Relaxed structures from a DFT study of an ordered monolayer of the alkene C13H26 (Si-H* + R-CH=CH2 → Si-CH2CH2R*, R = undecyl) on Si(100)-(2×1), with one H on each dimer atom; 3.38 molecules per nm², 2 per cell

They can include metastable forms, forms that only their symmetry keeps from distorting, and reference structures, such as a clean host or a free molecule. Many lattices were held, and may come from another functional. Learned potentials proposed many of the starting structures, and made any amorphous part.

A slab (26 C, 64 H and 28 Si atoms), relaxed in rev-vdW-DF2 with the first 16 atoms held:
118
Lattice="5.4358 -5.4358 0 5.4358 5.4358 0 0 0 48" pbc="T T F"
H 3.521 -1.914 1
H 4.632 -0.804 1
H 0.806 0.806 1.006
H 6.239 0.804 1
H 1.912 1.912 1.006
H 7.35 1.914 1
H 3.524 3.523 1.006
H 4.63 4.63 1.006
Si 2.718 -2.718 1.928
Si 0 0 1.928
Si 5.436 0 1.928
Si 2.718 2.718 1.928
Si 4.077 -4.077 3.287
Si 1.359 -1.359 3.287
Si 6.795 -1.359 3.287
Si 4.077 1.359 3.287
Si 5.412 -2.695 4.663
Si 2.741 -0.022 4.655
Si 8.13 0.023 4.663
Si 5.458 2.696 4.655
Si 1.36 1.354 5.951
Si 4.078 4.072 5.951
Si 4.073 -1.352 6.11
Si 6.79 1.366 6.11
Si 2.721 2.71 7.284
Si 5.439 5.427 7.284
Si 2.703 -2.7 7.52
Si 5.421 0.019 7.521
Si 4.153 -4.125 8.756
Si 6.871 -1.407 8.757
Si 3.994 1.432 8.812
Si 6.712 4.15 8.812
Si 5.959 -3.208 9.965
Si 8.677 -0.489 9.965
Si 2.192 0.511 10.053
Si 4.91 3.23 10.053
H 5.625 -2.847 11.382
H 2.839 -2.043 11.407
H 8.342 -0.13 11.382
H 5.556 0.675 11.406
H 4.268 -1.098 11.802
H 6.985 1.619 11.801
C 2.426 0.032 11.891
C 5.144 2.75 11.892
C 3.216 -1.263 12.099
C 5.933 1.455 12.098
H 1.403 -0.067 12.305
H 4.12 2.651 12.306
H 2.89 0.872 12.44
H 5.608 3.589 12.441
H 6.36 -1.119 12.916
H 9.079 1.599 12.917
H 5.039 -2.89 13.411
H 7.757 -0.173 13.411
C 3.17 -1.816 13.528
C 5.888 0.902 13.527
C 3.986 -3.102 13.672
C 6.704 -0.384 13.671
H 2.117 -2.003 13.814
H 4.835 0.716 13.814
H 3.545 -1.053 14.237
H 6.264 1.665 14.235
H 7.128 -3.033 14.381
H 9.847 -0.315 14.379
H 5.827 -4.794 14.815
H 8.544 -2.076 14.816
C 3.948 -3.746 15.055
C 7.506 -2.305 15.125
C 6.664 -1.028 15.054
C 10.225 0.413 15.124
H 5.619 -1.256 15.335
H 8.338 1.461 15.336
H 4.314 -3.026 15.811
H 7.03 -0.307 15.811
H 2.49 0.463 15.859
H 5.208 3.179 15.858
H 3.937 1.399 16.234
H 6.656 4.115 16.231
C 7.521 -2.951 16.51
C 10.24 -0.234 16.509
C 2.904 1.197 16.577
C 5.623 3.913 16.575
H 6.482 -3.159 16.828
H 9.201 -0.443 16.826
H 5.204 -4.947 17.245
H 7.92 -2.227 17.246
H 3.318 -1.447 17.297
H 6.039 1.27 17.297
H 4.783 -0.529 17.642
H 7.503 2.187 17.644
C 3.759 -0.726 18.013
C 2.95 0.57 17.972
C 6.479 1.99 18.013
C 5.67 3.287 17.97
H 1.918 0.375 18.321
H 4.639 3.093 18.321
H 4.175 -3.374 18.655
H 6.892 -0.657 18.659
H 3.377 1.297 18.689
H 6.099 4.015 18.686
H 5.656 -2.488 19.013
H 8.373 0.229 19.019
C 4.634 -2.685 19.387
C 3.839 -1.377 19.394
C 7.351 0.033 19.391
C 6.556 1.34 19.394
H 2.817 -1.571 19.769
H 5.533 1.147 19.767
H 4.294 -0.67 20.112
H 7.008 2.048 20.114
H 5.237 -4.335 20.69
H 7.949 -1.616 20.698
C 4.713 -3.367 20.751
C 7.426 -0.647 20.757
H 3.708 -3.555 21.159
H 6.42 -0.834 21.163
H 5.252 -2.742 21.48
H 7.964 -0.021 21.486

A slab (12 H and 28 Si atoms), relaxed in rev-vdW-DF2 with the first 16 atoms held:
40
Lattice="5.4358 -5.4358 0 5.4358 5.4358 0 0 0 48" pbc="T T F"
H 3.521 -1.914 1
H 4.632 -0.804 1
H 0.806 0.806 1.006
H 6.239 0.804 1
H 1.912 1.912 1.006
H 7.35 1.914 1
H 3.524 3.524 1.006
H 4.63 4.63 1.006
Si 2.718 -2.718 1.928
Si 0 0 1.928
Si 5.436 0 1.928
Si 2.718 2.718 1.928
Si 4.077 -4.077 3.287
Si 1.359 -1.359 3.287
Si 6.795 -1.359 3.287
Si 4.077 1.359 3.287
Si 5.412 -2.694 4.66
Si 2.742 -0.023 4.659
Si 8.13 0.024 4.66
Si 5.459 2.694 4.66
Si 1.359 1.359 5.948
Si 4.076 4.077 5.948
Si 4.077 -1.358 6.114
Si 6.794 1.359 6.114
Si 0 0 7.278
Si 2.717 2.718 7.279
Si 2.717 -2.717 7.526
Si 5.435 0 7.529
Si 4.154 -4.153 8.782
Si 6.871 -1.436 8.786
Si 1.282 -1.282 8.784
Si 3.999 1.437 8.785
Si 5.94 -3.224 10.021
Si 8.659 -0.504 10.02
Si 2.212 0.505 10.021
Si 4.93 3.224 10.021
H 5.55 -2.837 11.421
H 8.271 -0.114 11.42
H 2.6 0.115 11.421
H 5.32 2.836 11.421

A slab (26 C, 64 H and 28 Si atoms), relaxed in rev-vdW-DF2 with the first 16 atoms held:
118
Lattice="8.1537 -2.7179 0 5.4358 5.4358 0 0 0 48" pbc="T T F"
H 4.632 -0.804 1
H 0.806 0.806 1.006
H 6.239 0.804 1
H 1.912 1.912 1.006
H 7.35 1.914 1
H 3.523 3.524 1.006
H 8.957 3.522 1
H 4.63 4.63 1.006
Si 0 0 1.928
Si 5.436 0 1.928
Si 2.718 2.718 1.928
Si 8.154 2.718 1.928
Si 6.795 -1.359 3.287
Si 4.077 1.359 3.287
Si 9.513 1.359 3.287
Si 6.795 4.077 3.287
Si 8.131 0.024 4.649
Si 10.849 2.742 4.649
Si 2.739 -0.022 4.656
Si 5.456 2.696 4.656
Si 9.505 -1.357 5.94
Si 12.223 1.361 5.94
Si 4.082 -1.36 6.096
Si 6.8 1.358 6.096
Si 8.143 -2.713 7.266
Si 10.862 0.005 7.266
Si 5.45 -0.01 7.502
Si 8.169 2.708 7.502
Si 4.026 1.437 8.734
Si 6.744 4.155 8.733
Si 6.867 -1.433 8.785
Si 9.585 1.285 8.785
Si 2.223 0.529 9.932
Si 4.941 3.247 9.932
Si 8.662 -0.515 10.019
Si 11.38 2.202 10.02
H 6.106 0.145 11.372
H 2.577 0.2 11.352
H 5.297 2.919 11.352
H 8.824 2.861 11.374
H 4.342 -1.15 11.763
H 7.061 1.569 11.763
C 8.178 -0.281 11.859
C 10.897 2.437 11.859
C 6.89 0.519 12.063
C 9.608 3.236 12.064
H 8.069 -1.304 12.271
H 10.79 1.414 12.272
H 9.02 0.176 12.411
H 11.738 2.895 12.411
H 4.317 0.959 12.884
H 7.036 3.676 12.886
H 2.552 -0.365 13.374
H 5.269 2.354 13.372
C 6.336 0.482 13.493
C 9.056 3.199 13.494
C 5.054 1.303 13.636
C 7.773 4.02 13.638
H 6.147 -0.57 13.782
H 8.866 2.147 13.785
H 7.102 0.856 14.199
H 9.822 3.574 14.199
H 2.402 1.719 14.348
H 5.12 4.434 14.35
H 0.637 0.425 14.762
H 3.355 3.145 14.762
C 4.411 1.272 15.021
C 7.13 3.988 15.023
C 3.131 2.11 15.086
C 5.85 4.826 15.087
H 4.185 0.228 15.309
H 6.905 2.944 15.311
H 8.611 -0.216 15.829
H 5.131 1.645 15.775
H 11.329 2.502 15.829
H 7.85 4.363 15.777
H 6.812 -1.466 16.163
H 9.529 1.253 16.163
C 9.345 0.225 16.531
C 2.49 2.14 16.472
C 12.063 2.942 16.531
C 5.208 4.857 16.473
H 2.295 1.103 16.806
H 5.013 3.82 16.808
H 0.493 -0.159 17.201
H 3.211 2.559 17.199
H 6.695 0.597 17.273
H 9.413 3.317 17.269
H 4.868 -0.626 17.563
H 7.585 2.091 17.565
C 8.729 0.293 17.93
C 11.446 3.011 17.93
C 7.415 1.073 17.966
C 10.133 3.792 17.963
H 8.561 -0.734 18.309
H 11.277 1.984 18.308
H 6.734 -1.964 18.629
H 9.453 0.755 18.628
H 4.768 1.453 18.632
H 7.485 4.176 18.623
H 2.911 0.247 18.931
H 5.627 2.961 18.938
C 2.737 -0.767 19.335
C 5.456 1.946 19.342
C 9.495 3.899 19.349
C 6.781 1.18 19.353
H 6.614 0.165 19.761
H 9.326 2.884 19.756
H 4.766 -1.048 20.046
H 7.488 1.67 20.048
H 1.088 -0.158 20.636
H 3.807 2.546 20.647
C 2.066 -0.662 20.703
C 4.79 2.05 20.712
H 7.336 3.777 21.141
H 4.632 1.052 21.153
H 2.688 -0.09 21.41
H 5.409 2.627 21.417

A slab (26 C, 64 H and 28 Si atoms), relaxed in rev-vdW-DF2 with the first 16 atoms held:
118
Lattice="5.4358 -5.4358 0 5.4358 5.4358 0 0 0 48" pbc="T T F"
H 3.521 -1.914 1
H 4.632 -0.804 1
H 0.806 0.806 1.006
H 6.239 0.804 1
H 1.912 1.912 1.006
H 7.35 1.914 1
H 3.524 3.523 1.006
H 4.63 4.63 1.006
Si 2.718 -2.718 1.928
Si 0 0 1.928
Si 5.436 0 1.928
Si 2.718 2.718 1.928
Si 4.077 -4.077 3.287
Si 1.359 -1.359 3.287
Si 6.795 -1.359 3.287
Si 4.077 1.359 3.287
Si 5.415 -2.693 4.659
Si 2.74 -0.023 4.664
Si 8.127 0.02 4.662
Si 5.461 2.696 4.653
Si 4.078 4.069 5.946
Si 6.794 -4.071 5.954
Si 4.08 -1.362 6.115
Si 6.789 1.363 6.108
Si 10.856 0.009 7.275
Si 2.736 2.705 7.291
Si 5.433 0.007 7.525
Si 8.151 2.713 7.52
Si 6.898 -1.404 8.761
Si 1.289 -1.269 8.755
Si 9.567 1.276 8.799
Si 3.995 1.408 8.825
Si 5.956 -3.194 9.949
Si 4.943 3.228 9.988
Si 8.657 -0.514 10.074
Si 2.178 0.496 10.061
H 5.639 -2.758 11.356
H 5.361 2.853 11.389
H 3.742 -1.614 11.662
H 5.053 0.531 11.818
C 2.25 -0.046 11.896
C 8.281 -0.049 11.893
H 7.636 0.851 11.877
H 4.849 -4.671 12.021
H 1.34 -0.664 11.999
H 7.687 -0.852 12.366
C 3.461 -0.837 12.397
H 2.072 0.84 12.528
C 4.673 0.035 12.733
C 9.573 0.236 12.679
H 10.065 -0.719 12.941
H 5.49 -0.619 13.09
H 3.167 -1.379 13.317
H 3.654 1.834 13.414
H 6.087 2.363 13.492
H 5.707 -3.144 13.559
H 8.661 1.898 13.714
C 4.369 1.085 13.806
C 9.389 1.096 13.936
C 5.597 1.825 14.329
C 5.26 -3.694 14.411
H 5.995 -4.475 14.686
H 8.941 0.493 14.749
H 3.855 0.59 14.656
H 6.341 1.096 14.699
H 6.689 -1.387 15.042
H 1.415 -1.209 15.059
H 4.46 3.504 15.096
H 4.263 -2.009 15.324
C 5.259 2.816 15.442
C 5.071 -2.723 15.577
C 6.33 -1.931 15.938
C 6.462 3.633 15.911
H 7.145 -2.625 16.218
H 7.282 2.946 16.199
H 4.83 2.264 16.302
H 4.717 -3.276 16.469
H 7.651 0.479 16.585
H 2.261 0.576 16.639
H 5.263 -0.253 16.789
H 5.304 5.227 16.811
C 6.088 -0.936 17.075
C 6.151 4.566 17.081
C 7.313 -0.108 17.461
C 1.913 -0.021 17.506
H 8.154 -0.784 17.714
H 2.758 -0.686 17.77
H 5.803 3.964 17.944
H 5.728 -1.487 17.966
H 8.534 2.332 18.117
H 3.19 2.332 18.218
H 6.218 -3.849 18.413
H 6.195 1.497 18.39
C 7.055 0.842 18.632
C 1.622 0.916 18.679
C 8.264 1.705 18.989
C 2.833 1.753 19.093
H 9.139 1.053 19.176
H 3.667 1.08 19.37
H 1.272 0.321 19.546
H 6.748 0.255 19.52
H 4.058 -1.335 19.65
H 9.574 -1.293 19.781
H 7.161 -2.047 19.971
H 7.155 3.251 20.025
C 7.992 -2.721 20.249
C 8.039 2.606 20.203
C 3.811 -1.952 20.534
C 3.786 3.538 20.635
H 4.692 -2.599 20.709
H 4.62 2.885 20.943
H 7.787 1.98 21.082
H 2.202 2.141 21.126
H 9.011 -1.207 21.467
H 2.71 -0.393 21.589
C 3.586 -1.046 21.742
H 4.456 -0.398 21.934
H 3.402 -1.638 22.653

A slab (12 H and 28 Si atoms), relaxed in rev-vdW-DF2 with the first 16 atoms held:
40
Lattice="8.1537 -2.7179 0 5.4358 5.4358 0 0 0 48" pbc="T T F"
H 4.632 -0.804 1
H 0.806 0.806 1.006
H 6.239 0.804 1
H 1.912 1.912 1.006
H 7.35 1.914 1
H 3.523 3.524 1.006
H 8.957 3.522 1
H 4.63 4.63 1.006
Si 0 0 1.928
Si 5.436 0 1.928
Si 2.718 2.718 1.928
Si 8.154 2.718 1.928
Si 6.795 -1.359 3.287
Si 4.077 1.359 3.287
Si 9.513 1.359 3.287
Si 6.795 4.077 3.287
Si 2.741 -0.024 4.652
Si 8.13 0.024 4.652
Si 5.459 2.695 4.652
Si 10.848 2.741 4.652
Si 1.359 1.359 5.934
Si 4.076 4.077 5.935
Si 4.077 -1.359 6.099
Si 6.795 1.359 6.099
Si 0 -0.001 7.258
Si 2.718 2.717 7.258
Si 5.436 0 7.507
Si 8.154 2.717 7.507
Si 6.872 -1.434 8.757
Si 9.589 1.284 8.758
Si 4.001 1.433 8.758
Si 6.719 4.151 8.757
Si 8.659 -0.505 9.986
Si 2.213 0.504 9.986
Si 11.378 2.214 9.986
Si 4.931 3.223 9.985
H 8.273 -0.122 11.389
H 2.596 0.12 11.39
H 10.993 2.599 11.389
H 5.316 2.84 11.389
